Relaxed structures: amorphous SiO2/HfO2 with an oxide layer of 75% Be and 25% Mo

Each slab has the added oxide between SiO2 below and HfO2 above. Learned potentials melted, quenched and relaxed it. DFT then relaxed only its middle, for up to 12 steps.

A slab (Be6Hf24Mo2O108Si24), relaxed in r2SCAN:
164
Lattice="10.5 0 0 0 10.5 0 0 0 28" pbc="T T F"
O 4.412 6.795 5.019
O 7.144 5.593 5.12
O 6.762 8.245 5.158
O 9.366 8.758 5.167
O 1.712 7.989 5.349
O 7.743 0.365 5.353
Si 6.051 6.814 5.534
O 9.973 4.476 5.601
O 1.966 5.513 5.555
Si 2.872 6.86 5.739
Si 7.913 9.271 5.747
O 7.751 3.126 5.898
Si 8.308 4.665 5.924
O 5.55 1.588 6.029
Si 0.274 8.526 5.987
Si 7.18 1.645 6.228
Si 0.908 4.649 6.461
O 0.64 10.018 6.478
O 3.124 0.401 6.579
O 1.903 3.441 6.984
Si 4.538 0.977 7.146
O 5.881 6.712 7.146
O 10.245 7.582 7.187
O 8.402 5.485 7.321
O 3.268 7.054 7.317
Si 1.796 0.036 7.449
O 7.734 9.245 7.396
O 4.245 4.676 7.521
O 7.498 1.3 7.806
O 0.429 5.288 7.893
Si 4.544 6.226 7.904
Si 3.195 3.532 7.996
Si 9.655 6.299 7.972
O 5.365 10.351 7.997
O 4.045 2.17 8.104
O 1.057 1.199 8.344
Si 6.973 10.341 8.355
O 2.264 9.379 8.495
O 2.681 3.886 9.464
O 4.641 6.461 9.502
O 9.394 6.663 9.532
O 9.512 0.55 9.695
Si 0.497 1.187 9.849
O 7.158 10.105 9.933
Si 2.051 9.226 10.084
Be 1.528 3.71 10.42
O 1.103 7.94 10.37
O 0.516 2.587 10.532
O 1.356 0.053 10.709
Si 10.077 7.527 10.719
Si 8.575 10.261 10.713
O 3.481 9.03 10.802
Si 4.985 6.298 11.041
O 9.15 8.8 11.027
O 6.232 5.216 11.144
O 7.986 3.195 11.622
O 1.431 4.61 11.664
O 5.481 7.695 11.689
Si 4.484 8.93 12.049
O 8.494 0.581 12.087
O 3.878 5.682 12.053
O 10.107 6.763 12.152
Mo 6.903 4.139 12.448
O 5.169 10.28 12.613
Si 2.497 5.087 12.665
O 5.471 3.243 13.271
O 3.643 8.593 13.425
Si 8.83 0.733 13.643
O 7.737 5.217 13.559
O 1.857 6.328 13.572
Si 0.318 7.051 13.565
O 2.912 3.876 13.765
O 0.933 8.527 13.838
Be 1.002 10.052 13.809
O 2.295 0.385 13.996
O 10.436 0.688 14.033
O 8.194 2.088 14.222
Be 2.725 7.605 14.209
O 8.244 9.854 14.302
Si 4.337 3.4 14.448
Hf 4.217 10.442 14.386
O 9.903 6.463 14.74
Be 8.701 5.544 14.771
Hf 1.538 2.049 15.03
Be 8.967 3.119 14.966
O 0.001 3.286 14.996
O 3.884 1.966 15.098
O 6.407 8.237 15.442
O 6.097 0.336 15.509
O 3.388 7.248 15.516
Si 7.227 9.63 15.511
O 4.83 4.377 15.601
O 8.57 4.4 15.8
O 3.971 9.719 16.298
Hf 4.831 7.734 16.623
O 1.302 0.969 16.691
O 1.75 3.382 16.729
O 0.617 8.83 16.659
O 8.123 9.854 16.898
Hf 10.243 4.247 16.966
O 9.449 2.109 17.284
O 1.17 5.88 17.284
O 6.538 5.913 17.332
Hf 5.184 0.524 17.417
O 6.205 2.452 17.43
Hf 5.286 4.407 17.513
O 9.302 6.338 17.552
Hf 10.137 0.199 17.66
Mo 0.224 7.546 17.764
O 4.073 6.17 17.915
O 5.721 9.161 17.951
Hf 1.937 2.217 18.355
O 3.735 1.334 18.584
O 8.961 4.083 18.64
O 9.541 8.615 18.619
Hf 7.874 2.346 18.705
O 3.723 3.774 18.852
Hf 2.454 5.573 18.852
Hf 7.78 5.764 18.856
Hf 7.502 9.421 18.895
O 8.759 0.565 19.138
O 0.91 0.688 19.172
O 1.172 3.985 19.215
O 1.425 7.429 19.201
O 6.334 0.684 19.253
O 6.508 4.128 19.306
O 7.095 7.547 19.433
Be 4.289 2.475 19.494
O 4.816 2.333 20.932
O 10.07 2.331 20.907
O 4.815 5.832 20.93
O 10.068 5.83 20.907
O 4.815 9.331 20.931
O 10.068 9.331 20.907
O 2.098 2.325 21.117
O 7.343 2.334 21.115
O 2.097 5.827 21.114
O 7.342 5.831 21.116
O 2.097 9.327 21.117
O 7.34 9.332 21.118
Hf 0.983 0.576 21.395
Hf 6.228 0.583 21.413
Hf 0.983 4.076 21.393
Hf 6.228 4.082 21.413
Hf 0.982 7.577 21.393
Hf 6.228 7.581 21.413
Hf 3.563 2.325 22.515
Hf 8.82 2.331 22.495
Hf 3.562 5.826 22.512
Hf 8.82 5.83 22.495
Hf 3.563 9.326 22.514
Hf 8.819 9.33 22.495
O 2.415 0.576 22.935
O 4.858 0.58 22.887
O 7.672 0.584 22.93
O 10.11 0.581 22.863
O 2.415 4.076 22.93
O 4.858 4.08 22.889
O 7.673 4.083 22.931
O 10.113 4.078 22.863
O 2.415 7.575 22.931
O 4.858 7.577 22.888
O 7.673 7.58 22.929
O 10.112 7.581 22.862

A slab (Be6Hf24Mo2O108Si24), relaxed in r2SCAN:
164
Lattice="10.5 0 0 0 10.5 0 0 0 28" pbc="T T F"
O 4.008 6.889 5.071
O 0.987 2.714 5.209
O 1.86 5.415 5.197
O 1.375 8.033 5.255
O 0.278 0.039 5.402
O 5.607 4.732 5.441
O 6.736 7.254 5.456
O 9.162 8.438 5.609
Si 2.464 6.873 5.668
O 5.872 1.86 5.792
Si 0.933 4.253 5.831
Si 5.41 6.345 5.765
O 9.908 4.815 5.936
Si 0.179 8.973 5.908
Si 1.073 1.298 6.061
O 6.916 9.828 6.055
Si 7.649 8.38 6.247
O 2.594 0.757 6.282
Si 6.163 3.413 6.259
O 7.766 3.491 6.277
Si 6.219 0.589 6.789
Si 8.824 4.387 7.077
O 2.664 7.051 7.288
O 1.383 4.031 7.36
O 5.21 6.527 7.364
O 4.829 0.07 7.485
O 0.377 8.959 7.506
O 0.527 1.597 7.591
Si 3.307 0.58 7.737
O 5.564 3.476 7.759
O 8.032 5.595 7.757
O 7.292 1.156 7.901
O 7.77 8.082 7.857
Si 3.836 6.4 8.215
Si 0.557 3.048 8.339
O 9.531 3.603 8.317
O 3.46 4.846 8.338
O 3.392 2.081 8.359
Si 4.21 3.451 8.623
O 2.446 10.055 8.699
Si 8.231 6.804 8.834
Si 1.1 9.273 8.858
Si 7.416 0.959 9.528
O 9.647 6.347 9.625
O 3.953 7.202 9.612
O 8.877 1.578 9.753
O 7.355 9.875 9.834
O 0.696 2.8 9.924
O 7.285 7.167 10.089
O 4.512 3.437 10.188
O 0.546 8.883 10.226
O 6.398 1.741 10.479
Si 9.69 2.62 10.657
Si 7.145 8.628 10.836
O 3.975 0.881 10.862
O 9.081 4.108 10.963
Si 4.928 2.137 11.112
Si 9.858 5.545 11.087
Si 4.175 7.832 11.135
O 5.598 8.615 11.312
O 2.977 8.925 11.363
Be 3.023 0.01 11.548
O 0.875 5.083 11.586
Be 1.345 9.088 11.633
O 8.34 8.801 11.932
O 1.508 0.185 12.012
O 9.804 1.793 12.019
O 4.113 6.68 12.242
O 9.319 6.5 12.267
O 4.898 2.645 12.605
Si 0.603 1.281 12.826
Si 9.466 8.021 12.847
O 0.631 8.28 12.782
O 1.507 2.625 12.868
Si 1.309 4.229 12.935
Be 4.278 3.766 13.334
O 2.808 4.599 13.412
O 0.014 4.46 13.957
O 7.729 5.384 14.016
O 3.677 0.443 14.192
O 0.015 0.709 14.191
O 5.059 4.703 14.214
Hf 3.789 6.334 14.153
Be 1.617 8.074 14.152
O 3.28 8.349 14.178
O 9.166 8.451 14.363
O 1.688 6.586 14.835
Mo 8.92 4.469 14.926
Be 6.272 5.363 14.858
O 8.461 2.856 15.042
O 1.37 9.21 15.28
O 5.468 6.74 15.434
Mo 3.208 9.864 15.392
Hf 9.943 9.919 15.574
O 6.972 4.768 16.211
O 5.704 1.433 16.293
O 8.256 0.02 16.509
O 9.712 5.15 16.512
O 4.565 9.204 16.543
O 2.669 0.547 16.676
Hf 0.961 6.697 16.692
O 10 8.139 16.921
Hf 6.352 10.197 17.05
O 0.099 0.855 17.128
Hf 6.142 3.078 17.201
O 4.745 4.596 17.285
Hf 6.056 6.374 17.336
O 2.499 7.688 17.307
O 6.992 8.256 17.617
O 1.659 5.15 17.719
O 8.031 3.084 17.938
Hf 1.69 1.058 18.347
Hf 8.998 1.192 18.373
Hf 9.249 4.626 18.49
O 7.73 5.996 18.467
Hf 8.834 7.999 18.527
O 7.064 0.749 18.573
O 2.659 2.728 18.563
Hf 3.256 4.528 18.578
Hf 3.606 8.615 18.59
O 4.678 6.651 18.896
O 5.338 2.648 19.045
O 10.27 2.778 19.041
O 10.176 6.458 19.003
O 5.021 10.117 18.992
O 2.177 9.828 19.106
O 9.653 9.849 19.082
Be 5.752 1.121 19.277
O 3.623 1.141 20.682
O 8.873 1.145 20.67
O 3.623 4.64 20.682
O 8.877 4.646 20.667
O 3.619 8.148 20.682
O 8.873 8.155 20.667
O 0.905 1.146 20.873
O 6.151 1.143 20.876
O 0.905 4.643 20.869
O 6.151 4.646 20.868
O 0.902 8.147 20.875
O 6.149 8.146 20.869
Hf 5.038 2.893 21.162
Hf 10.29 2.893 21.152
Hf 5.037 6.395 21.162
Hf 10.292 6.395 21.151
Hf 5.034 9.894 21.165
Hf 10.289 9.897 21.155
Hf 2.374 1.142 22.268
Hf 7.628 1.143 22.258
Hf 2.374 4.64 22.266
Hf 7.627 4.646 22.252
Hf 2.373 8.144 22.268
Hf 7.626 8.146 22.254
O 3.671 2.89 22.638
O 8.921 2.896 22.623
O 3.672 6.393 22.638
O 8.924 6.398 22.62
O 3.67 9.893 22.643
O 8.922 9.897 22.631
O 1.226 2.895 22.689
O 6.482 2.898 22.683
O 1.229 6.392 22.683
O 6.483 6.396 22.682
O 1.227 9.895 22.689
O 6.481 9.892 22.687

A slab (Be6Hf24Mo2O108Si24), relaxed in r2SCAN:
164
Lattice="10.5 0 0 0 10.5 0 0 0 29" pbc="T T F"
O 7.545 0.778 5.495
O 10.329 0.141 5.611
O 1.851 8.677 5.722
O 4.796 1.503 5.838
O 2.401 5.958 5.94
O 2.276 0.732 5.988
O 6.737 3.185 6.006
Si 8.825 0.057 6.223
O 4.416 7.71 6.224
O 8.548 8.969 6.218
Si 6.364 1.635 6.252
Si 1.202 10.078 6.316
O 6.147 5.694 6.418
Si 2.773 7.508 6.376
O 2.776 3.269 6.498
Si 3.366 1.736 6.605
Si 2.027 4.667 6.908
O 0.393 4.509 6.954
Si 6.69 4.343 7.119
O 9.346 6.672 7.159
Si 5.548 6.995 7.18
Si 8.456 7.984 7.484
O 8.212 4.478 7.662
O 6.854 7.806 7.692
O 8.913 0.657 7.755
O 6.475 1.238 7.834
Si 9.656 5.201 7.77
O 0.888 9.844 7.906
O 2.497 7.604 7.975
O 3.584 1.217 8.121
O 5.593 3.934 8.261
O 2.55 5.073 8.396
O 4.798 6.534 8.54
Si 7.773 1.135 8.817
O 9.142 8.653 8.788
Si 3.217 6.475 8.886
Si 0.05 9.358 9.209
O 10.115 5.268 9.317
O 7.62 2.631 9.52
Si 3.6 1.598 9.685
Si 6.124 3.305 9.693
O 2.45 2.7 9.997
O 7.668 0.166 10.123
O 10.418 0.197 10.184
O 5.034 2.207 10.152
O 2.991 6.659 10.433
O 0.647 8.472 10.448
O 3.293 0.304 10.627
O 6.208 4.48 10.82
Si 10.106 4.957 10.913
O 0.32 3.522 11.289
Si 1.914 3.148 11.464
O 8.622 5.188 11.512
Si 0.163 9.688 11.48
O 0.57 6.066 11.6
Si 8.001 0.134 11.741
Si 2.18 6.066 11.678
O 2.64 4.53 11.954
Si 7.146 4.832 12.087
O 9.155 9.457 12.072
Si 2.814 0.359 12.189
O 8.65 1.449 12.358
O 1.397 10.073 12.43
O 2.384 1.934 12.468
O 6.562 10.405 12.486
O 2.608 7.134 12.808
O 7.319 3.567 13.089
O 4.002 10.163 13.072
O 6.547 5.833 13.249
Be 8.128 2.335 13.397
Si 5.539 9.928 13.653
O 6.17 8.396 13.993
Be 5.749 6.875 14.273
O 1.267 5.861 14.689
Mo 2.476 7.168 14.652
O 1.702 8.794 14.743
O 8.379 10.178 14.711
O 9.174 4.962 14.849
O 4.221 6.779 14.84
Hf 7.314 4.558 14.97
Be 10.192 6.026 14.964
O 5.544 0.102 15.115
O 8.117 2.332 15.053
O 5.362 3.666 15.165
O 9.736 7.48 15.386
Hf 7.852 8.324 15.408
O 6.814 6.501 15.695
Mo 8.698 0.881 16.003
O 10.369 1.039 16.037
Hf 0.56 8.705 16.5
Be 5.513 9.891 16.461
O 2.179 7.353 16.618
Si 5.33 3.617 16.727
O 6.683 8.909 16.859
O 9.128 9.392 17.026
O 6.87 4.187 17.128
O 4.963 2.267 17.627
O 1.717 2.463 17.627
O 4.374 4.691 17.566
O 1.596 10.073 17.61
O 4.492 10.095 17.609
O 7.795 0.974 17.69
O 1.153 5.3 18.004
O 8.66 5.928 18.03
Hf 6.7 6.493 17.962
O 4.827 7.274 18.027
Hf 3.068 1.165 18.093
Hf 3.004 6.29 18.149
O 0.242 7.756 18.381
Be 10.254 6.156 18.512
Be 6.651 1.455 18.746
Hf 8.188 9.64 18.933
O 9.816 2.903 18.991
Hf 1.175 3.653 19.154
Hf 8.34 4.133 19.25
Hf 4.793 8.93 19.23
O 6.933 8.074 19.258
Hf 4.776 3.695 19.447
O 2.919 7.89 19.417
Hf 1.288 9.168 19.398
O 6.677 2.782 19.498
O 6.453 0.114 19.617
O 3.172 2.528 19.632
O 6.407 5.323 19.637
O 9.979 10.198 19.725
O 3.151 5.124 19.801
O 3.04 10.417 19.76
O 10.049 5.299 19.872
O 1.283 4.064 21.42
O 4.784 4.064 21.418
O 8.287 4.066 21.416
O 1.276 9.315 21.413
O 4.785 9.314 21.413
O 8.296 9.316 21.413
O 1.284 1.342 21.607
O 4.785 1.339 21.608
O 8.287 1.342 21.604
O 1.282 6.59 21.609
O 4.783 6.589 21.61
O 8.284 6.591 21.605
Hf 3.032 0.228 21.896
Hf 6.537 0.227 21.894
Hf 10.035 0.223 21.898
Hf 3.031 5.474 21.903
Hf 6.534 5.475 21.899
Hf 10.032 5.473 21.9
Hf 1.284 2.808 23.002
Hf 4.785 2.811 22.999
Hf 8.287 2.809 22.998
Hf 1.281 8.062 22.997
Hf 4.784 8.061 22.996
Hf 8.286 8.061 22.995
O 3.034 1.662 23.423
O 6.536 1.662 23.422
O 10.034 1.658 23.425
O 3.034 4.104 23.375
O 6.536 4.103 23.37
O 10.03 4.101 23.374
O 3.032 6.915 23.425
O 6.534 6.913 23.423
O 10.031 6.91 23.425
O 3.03 9.354 23.364
O 6.537 9.354 23.364
O 10.035 9.353 23.375

A slab (Be6Hf24Mo2O108Si24), relaxed in r2SCAN:
164
Lattice="10.5 0 0 0 10.5 0 0 0 28" pbc="T T F"
O 6.318 6.711 5.049
O 3.939 5.173 5.072
O 8.316 8.392 5.227
O 1.421 1.264 5.303
O 9.181 1.003 5.369
O 1.202 4.577 5.367
O 3.978 0.631 5.504
O 5.67 9.144 5.535
O 0.269 9.429 5.503
O 8.992 4.563 5.565
O 10.44 6.802 5.575
O 6.534 1.057 5.728
Si 5.37 5.598 5.74
Si 6.825 8.054 5.81
Si 0.126 0.5 5.886
O 6.305 4.277 5.897
Si 9.786 8.22 5.934
Si 2.709 4.539 5.959
Si 10.389 5.257 6.048
Si 5.329 0.082 6.178
Si 2.78 1.459 6.172
O 3.137 3.019 6.257
Si 7.97 1.132 6.45
Si 7.769 4.099 6.555
O 8.038 2.604 7.086
O 4.993 6.322 7.141
O 2.613 5.385 7.344
O 7.034 8.044 7.439
O 0.086 0.824 7.499
O 9.595 8.329 7.549
O 8.042 10.459 7.562
O 2.591 0.856 7.673
O 10.423 5.112 7.682
O 5.168 0.045 7.801
O 7.86 4.992 7.905
Si 8.206 8.943 8.128
Si 3.793 6.082 8.184
Si 1.27 0.757 8.6
Si 9.235 4.966 8.774
O 3.234 7.4 8.917
O 4.388 5.087 9.333
Si 4.99 0.097 9.41
O 1.136 9.864 9.394
O 1.402 1.938 9.724
O 9.114 6.278 9.749
O 8.23 9.012 9.719
O 9.498 3.752 9.827
O 3.813 1.058 9.936
O 6.373 0.713 9.97
O 4.649 9.167 10.122
O 6.586 6.146 10.424
Si 3.592 7.967 10.404
Si 5.122 5.538 10.708
Si 2.567 1.569 10.823
Si 8.08 6.273 11.005
Si 1.188 9.592 10.994
O 2.222 8.362 11.19
O 7.998 2.323 11.326
O 4.247 6.782 11.296
Si 8.593 9.102 11.292
Si 6.93 1.133 11.435
Si 9.057 3.531 11.396
O 10.19 9.347 11.541
O 1.89 0.376 11.717
O 5.261 4.279 11.687
O 3.147 2.722 11.763
O 8.392 4.953 11.898
O 8.258 7.624 11.891
O 7.699 10.277 11.967
O 5.635 1.687 12.264
Si 4.636 2.974 12.41
O 10.198 3.229 12.512
O 4.378 3.299 13.943
O 8.015 1.489 14.117
O 4.917 8.696 14.067
O 0.094 0.378 14.412
Hf 10.403 3.777 14.413
O 10.366 5.764 14.382
Be 8.818 5.839 14.722
Be 0.837 6.907 14.844
Be 0.985 9.621 14.762
O 8.249 4.429 14.914
O 0.211 8.325 14.887
O 2.498 9.765 15.091
O 1.706 3.534 15.151
Mo 9.099 0.852 15.254
O 2.177 6.644 15.537
Mo 4.181 9.269 15.461
O 8.395 7.026 15.564
Be 9.33 8.316 15.632
O 8.353 9.643 15.635
Hf 3.613 3.375 15.72
O 9.582 2.576 15.9
O 5.091 0.148 16.04
O 5.668 3.008 16.264
Hf 7.646 3.472 16.607
O 7.521 1.355 16.935
O 4.454 8.067 16.929
O 9.89 0.485 17.199
O 3.434 1.933 17.158
O 3.803 4.803 17.211
Hf 2.85 6.638 17.307
O 9.272 4.758 17.375
O 9.593 8.261 17.351
O 6.675 5.316 17.516
Hf 8.246 6.555 17.515
Hf 8.079 9.944 17.717
Hf 5.485 1.576 17.788
O 2.08 8.445 17.925
O 7.095 8.067 18.185
Be 2.813 2.674 18.372
O 1.274 6.168 18.506
O 1.312 2.942 18.561
O 6.251 10.333 18.553
O 6.511 3.063 18.67
Be 2.512 9.682 18.697
Hf 5.221 4.633 18.794
Hf 0.045 1.292 18.878
Hf 0.021 4.595 18.898
Hf 0.306 8.243 18.905
Hf 5.269 8.495 18.873
O 4.325 6.588 19.198
O 1.228 10.217 19.241
O 3.959 3.073 19.312
O 9.35 6.516 19.337
O 3.873 9.915 19.277
O 9.367 2.926 19.369
O 9.197 9.978 19.391
O 5.228 1.262 20.99
O 10.478 1.261 20.988
O 5.229 4.767 20.989
O 10.478 4.77 20.986
O 5.229 8.268 20.989
O 10.48 8.268 20.987
O 2.701 1.271 21.183
O 7.95 1.272 21.183
O 2.701 4.77 21.184
O 7.95 4.771 21.182
O 2.701 8.27 21.183
O 7.952 8.269 21.183
Hf 3.815 3.021 21.476
Hf 9.064 3.022 21.472
Hf 3.816 6.522 21.473
Hf 9.066 6.521 21.471
Hf 3.817 10.02 21.473
Hf 9.067 10.021 21.471
Hf 1.23 1.268 22.572
Hf 6.481 1.268 22.574
Hf 1.23 4.769 22.572
Hf 6.481 4.77 22.574
Hf 1.23 8.269 22.572
Hf 6.482 8.269 22.573
O 5.188 3.019 22.947
O 10.438 3.022 22.942
O 5.188 6.524 22.945
O 10.437 6.522 22.944
O 5.188 10.021 22.945
O 10.437 10.02 22.944
O 2.378 3.019 23
O 7.629 3.021 22.999
O 2.378 6.519 22.997
O 7.63 6.518 22.998
O 2.378 10.02 22.996
O 7.629 10.019 22.996

A slab (Be6Hf24Mo2O108Si24), relaxed in r2SCAN:
164
Lattice="10.5 0 0 0 10.5 0 0 0 29" pbc="T T F"
O 1.486 5.811 5.448
O 1.448 0.438 5.741
O 2.027 2.975 5.704
O 0.643 8.482 5.804
O 9.312 0.175 6.122
O 3.98 1.221 6.119
O 10.128 4.132 6.2
Si 1.259 4.335 6.161
O 6.756 0.891 6.285
Si 2.407 1.551 6.437
Si 1.515 7.2 6.357
O 5.111 9.277 6.365
Si 0.287 9.986 6.364
O 3.102 7.544 6.571
Si 5.26 0.381 6.69
Si 8.188 0.898 7.096
Si 4.492 8.036 7.248
O 8.543 2.497 7.423
O 7.865 5.227 7.377
O 5.612 6.841 7.444
Si 9.067 4.085 7.456
O 1.867 4.511 7.664
O 0.76 6.857 7.763
O 0.387 9.993 7.987
O 2.063 1.444 8.068
Si 6.961 6.324 8.243
O 5.217 0.581 8.29
O 8.077 10.421 8.442
Si 0.943 5.465 8.584
O 10.018 4.666 8.707
O 7.754 7.709 8.675
O 4.125 8.691 8.705
Si 0.948 0.635 8.988
Si 7.714 9.169 9.408
Si 4.861 9.972 9.398
O 6.382 5.557 9.534
O 10.209 1.531 9.564
O 1.617 5.764 10.023
O 6.243 9.401 9.985
O 1.656 0.085 10.329
O 1.525 3.01 10.491
O 4.143 0.013 10.72
O 4.276 3.355 10.711
O 8.624 9.196 10.735
Si 0.072 2.413 10.873
Si 6.916 5.687 11.038
O 8.533 5.904 10.958
O 9.52 3.581 11.168
Si 2.872 3.122 11.408
Si 2.768 0.249 11.509
Si 1.817 5.78 11.619
Be 5.237 3.622 11.823
O 6.7 4.216 11.764
O 0.309 8.605 11.784
Si 9.406 4.978 11.921
O 6.297 6.848 11.905
O 2.845 1.704 12.215
O 2.464 7.143 12.159
Si 9.283 8.935 12.17
O 0.071 1.601 12.272
O 2.545 4.492 12.266
O 0.304 5.745 12.279
O 2.491 9.697 12.712
Si 1.574 8.367 12.775
Be 7.027 7.543 13.012
O 8.615 7.725 13.065
O 9.13 10.203 13.175
O 5.036 3.383 13.318
Si 9.609 1.198 13.512
O 8.857 4.901 13.456
O 8.375 2.172 13.8
Hf 7.017 3.685 13.826
O 0.875 7.959 14.168
O 6.084 7.992 14.176
Hf 10.018 6.506 14.419
O 6.605 5.462 14.652
O 0.188 1.204 14.819
Be 4.468 3.702 14.845
O 4.089 5.374 14.864
Mo 5.424 6.738 15.238
Be 2.624 4.864 15.293
O 1.058 5.362 15.3
O 5.94 2.941 15.438
O 3.782 7.743 15.549
O 3.126 3.447 15.784
O 8.945 6.802 15.956
O 4.702 10.162 16.049
O 7.523 0.186 16.094
O 2.163 9.847 16.161
Hf 5.889 1.209 16.343
Mo 0.756 0.512 16.411
Si 3.602 9.077 16.425
O 10.117 9.705 16.636
Be 0.749 5.25 16.794
O 6.27 6.991 16.777
O 1.697 1.69 17.486
O 9.836 1.374 17.623
O 4.536 1.805 17.739
O 9.982 5.287 17.707
O 1.932 5.101 17.764
Hf 8.255 6.563 17.836
Hf 8.349 10.403 17.811
Hf 3.08 3.385 17.915
O 4.572 4.744 17.869
O 3.685 8.453 17.983
O 7.257 1.9 18.133
O 7.434 4.673 18.255
O 8.808 8.458 18.25
O 6.439 10.095 18.7
Be 2.914 7.305 18.846
Si 7.758 3.241 18.954
O 1.174 10.181 19.144
O 1.426 7.186 19.224
O 6.575 6.97 19.295
Hf 0.38 1.527 19.377
Hf 0.547 5.242 19.391
Hf 5.579 5.15 19.413
Hf 5.279 8.593 19.394
Hf 5.39 1.493 19.485
O 1.342 3.321 19.466
Hf 10.463 8.635 19.462
O 9.184 3.13 19.724
O 9.432 6.631 19.845
O 4.014 6.79 19.843
O 4.017 3.122 19.869
O 9.251 10.433 19.872
O 6.543 3.277 20.034
O 4.25 10.321 19.97
O 5.223 1.53 21.523
O 10.47 1.54 21.511
O 5.227 5.033 21.52
O 10.471 5.037 21.514
O 5.227 8.525 21.526
O 10.474 8.534 21.515
O 2.696 1.526 21.707
O 7.942 1.54 21.715
O 2.696 5.025 21.709
O 7.944 5.042 21.72
O 2.7 8.524 21.714
O 7.945 8.537 21.718
Hf 3.812 3.277 22
Hf 9.058 3.29 21.999
Hf 3.814 6.773 22.004
Hf 9.06 6.789 22.004
Hf 3.813 10.276 22.005
Hf 9.057 10.289 21.998
Hf 1.222 1.528 23.095
Hf 6.474 1.535 23.108
Hf 1.224 5.026 23.098
Hf 6.473 5.035 23.11
Hf 1.225 8.526 23.099
Hf 6.475 8.533 23.113
O 2.372 3.274 23.521
O 5.18 3.285 23.477
O 7.622 3.287 23.53
O 10.43 3.285 23.471
O 2.369 6.773 23.523
O 5.177 6.777 23.485
O 7.622 6.789 23.536
O 10.428 6.784 23.477
O 2.367 10.275 23.522
O 5.176 10.282 23.484
O 7.619 10.287 23.527
O 10.427 10.289 23.469

A slab (Be6Hf24Mo2O108Si24), relaxed in r2SCAN:
164
Lattice="10.5 0 0 0 10.5 0 0 0 29" pbc="T T F"
O 3.78 10.468 5.447
O 1.109 0.936 5.526
O 9.047 0.356 5.737
O 6.567 9.819 5.706
O 8.426 7.992 5.864
Si 2.573 0.771 6.207
Si 8.095 9.594 6.238
Si 10.237 1.318 6.361
O 10.096 2.97 6.371
O 6.473 6.124 6.363
Si 5.128 10.182 6.371
O 3.135 2.263 6.545
O 8.878 5.301 6.61
Si 7.968 6.648 6.72
O 5.051 3.951 6.89
O 5.435 1.147 7.053
Si 4.541 2.48 7.341
Si 9.962 4.317 7.333
O 4.681 8.892 7.256
Si 5.628 5.337 7.514
O 0.673 5.413 7.613
O 2.347 10.496 7.642
O 10.433 0.871 7.916
O 8.275 9.634 7.851
O 2.32 7.533 8.031
O 4.578 6.407 8.121
O 7.896 7.128 8.289
Si 3.906 7.888 8.27
Si 0.96 6.769 8.507
O 10.276 7.886 8.494
Si 1.273 0.52 8.747
O 6.603 4.826 8.712
O 9.624 3.639 8.78
Si 8.754 8.41 8.803
O 4.354 2.448 8.948
O 7.573 1.651 9.003
O 1.806 1.943 9.364
O 4.3 8.336 9.779
Si 3.115 2.686 9.98
O 1.224 6.343 10.019
O 0.964 10.027 9.969
Be 10.042 3.45 10.145
O 2.933 4.285 10.189
Si 6.586 5.036 10.328
O 8.449 8.658 10.332
Mo 7.29 1.974 10.6
O 6.185 3.441 10.796
O 5.583 6.184 10.803
Si 1.698 5.091 10.903
O 0.527 4.042 11.043
Si 5.118 7.75 11.072
O 8.862 2.817 11.216
O 8 5.211 11.193
O 3.406 2.025 11.432
O 7.2 0.44 11.482
O 6.351 8.628 11.525
Si 0.626 9.845 11.572
Si 7.937 9.337 11.767
O 9.573 10.032 11.911
O 1.278 8.405 12.009
O 3.95 7.707 12.225
Si 8.545 4.141 12.309
O 2.106 5.839 12.29
O 1.476 0.471 12.362
Si 2.389 7.403 12.593
Si 2.481 1.658 12.723
O 1.642 2.949 13.229
O 7.325 3.66 13.211
O 9.8 4.386 13.267
O 7.902 9.039 13.393
O 3.48 1.202 13.901
Si 0.31 3.366 14.069
O 2.463 7.604 14.231
O 7.537 1.289 14.354
O 5.353 8.71 14.542
O 10.128 2.042 14.632
Si 7.008 2.805 14.576
O 5.395 2.925 14.687
O 4.82 5.984 14.802
Be 8.965 1.138 14.987
Mo 4.162 7.515 15.011
Si 4.321 1.801 15.147
Hf 7.229 9.385 15.182
O 0.942 4.214 15.329
O 5.191 0.604 15.781
O 7.814 3.443 15.825
O 8.78 10.472 16.04
O 3.215 2.563 16.135
Be 1.798 3.14 16.113
O 7.771 7.728 16.112
Be 0.626 4.81 16.813
O 3.949 7.793 16.776
Be 5.79 0.747 17.172
O 1.279 3.355 17.537
O 9.682 5.099 17.548
O 6.434 9.726 17.541
O 1.498 5.916 17.578
O 7.153 1.627 17.732
O 7.077 5.258 17.745
Hf 8.239 3.496 17.751
Hf 8.393 6.87 17.76
O 9.62 1.834 17.96
Hf 8.583 0.089 18.074
O 4.772 1.683 18.073
O 9.48 8.682 18.052
O 4.112 5.1 18.155
Hf 3.274 3.065 18.37
Hf 3.037 6.922 18.39
O 2.246 9.02 18.64
O 2.298 1.202 18.874
Be 3.014 10.342 19.016
O 6.997 7.259 19.187
Hf 5.782 5.301 19.312
Hf 0.535 2.005 19.403
Hf 0.555 5.205 19.421
Hf 5.962 8.972 19.421
O 7.075 3.556 19.493
Hf 0.444 8.56 19.466
Hf 6.076 1.841 19.55
O 7.228 0.012 19.824
O 10.109 0.023 19.774
O 1.892 3.652 19.844
O 9.698 6.84 19.783
O 4.558 7.109 19.801
O 4.375 10.277 19.837
O 4.608 3.417 19.948
O 9.749 3.611 19.863
O 1.719 6.877 19.91
O 0.412 1.75 21.545
O 0.415 5.246 21.543
O 0.414 8.748 21.545
O 5.668 8.747 21.549
O 5.665 1.751 21.55
O 5.665 5.252 21.551
O 3.14 1.753 21.747
O 8.385 1.751 21.738
O 3.138 5.254 21.745
O 8.388 5.254 21.738
O 3.137 8.755 21.747
O 8.389 8.751 21.739
Hf 4.253 0.003 22.038
Hf 9.503 0.003 22.027
Hf 4.254 3.505 22.035
Hf 9.502 3.502 22.025
Hf 4.252 7.005 22.037
Hf 9.504 7.002 22.026
Hf 6.919 1.75 23.133
Hf 1.666 1.752 23.131
Hf 1.666 5.25 23.131
Hf 6.921 5.252 23.132
Hf 6.922 8.749 23.133
Hf 1.664 8.751 23.132
O 0.373 0.002 23.5
O 5.627 0.001 23.507
O 0.373 3.503 23.499
O 5.626 3.505 23.508
O 0.372 7.002 23.5
O 5.626 7.007 23.507
O 2.813 0.003 23.562
O 8.069 0.001 23.554
O 2.814 3.502 23.559
O 8.067 3.502 23.551
O 2.812 7.002 23.56
O 8.069 7 23.556
